Relaxed surfaces of TcThTi2Zr4Se16 (C2/m)

Miller indices refer to the conventional cell with roughly a = 13.1 Å, b = 15.0 Å, c = 9.0 Å, beta = 136.5°. A slab's termination, or an adsorbate's site, needn't be the most stable one. Unless it was free, the lattice is the bulk crystal's, which may come from another functional.

A (001) slab (32 Se, 2 Tc, 2 Th, 4 Ti and 8 Zr atoms, net moment 6 μB), relaxed in r2SCAN+rVV10:
48
Lattice="9.9826 0 0 -1.4534 9.8762 0 0 0 24.9369" pbc="T T F"
Se 1.329 1.539 7.843
Se 5.126 2.605 7.802
Se 1.831 5.45 7.802
Se 5.866 6.793 7.757
Se 7.951 0.497 7.917
Se 8.441 4.049 7.881
Se -0.666 7.938 7.917
Se 2.777 8.941 7.881
Th 4.256 4.928 9.208
Zr 3.494 1.121 9.384
Ti 7.158 2.43 9.44
Zr 0.6 3.62 9.384
Zr 7.918 6.237 9.42
Ti 1.362 7.436 9.44
Zr 5.017 8.742 9.42
Tc 8.517 9.862 9.435
Se 5.719 0.893 10.947
Se 9.182 1.951 10.933
Se 2.743 3.176 10.938
Se 6.534 4.436 10.912
Se 0.051 5.788 10.947
Se 3.437 7.11 10.912
Se 0.593 9.369 10.933
Se 7.162 8.294 10.989
Se 5.614 6.501 13.948
Se 7.696 0.483 14.025
Se 1.505 1.742 13.999
Se 5.048 2.968 14.004
Se 8.511 4.025 13.99
Se 2.201 5.426 14.004
Se -0.643 7.685 14.025
Se 2.743 9.007 13.99
Ti 7.072 2.488 15.497
Tc 4.26 4.933 15.502
Zr 7.76 6.053 15.517
Ti 1.432 7.359 15.497
Zr 4.859 8.558 15.517
Zr 3.648 1.298 15.553
Zr 0.753 3.798 15.553
Th 8.521 9.867 15.729
Se 6.28 4.421 17.02
Se 3.46 6.856 17.02
Se 5.789 0.869 17.056
Se 9.104 2.314 17.135
Se 2.919 3.38 17.094
Se 0.017 5.854 17.056
Se 0.964 9.344 17.135
Se 6.911 8.002 17.18
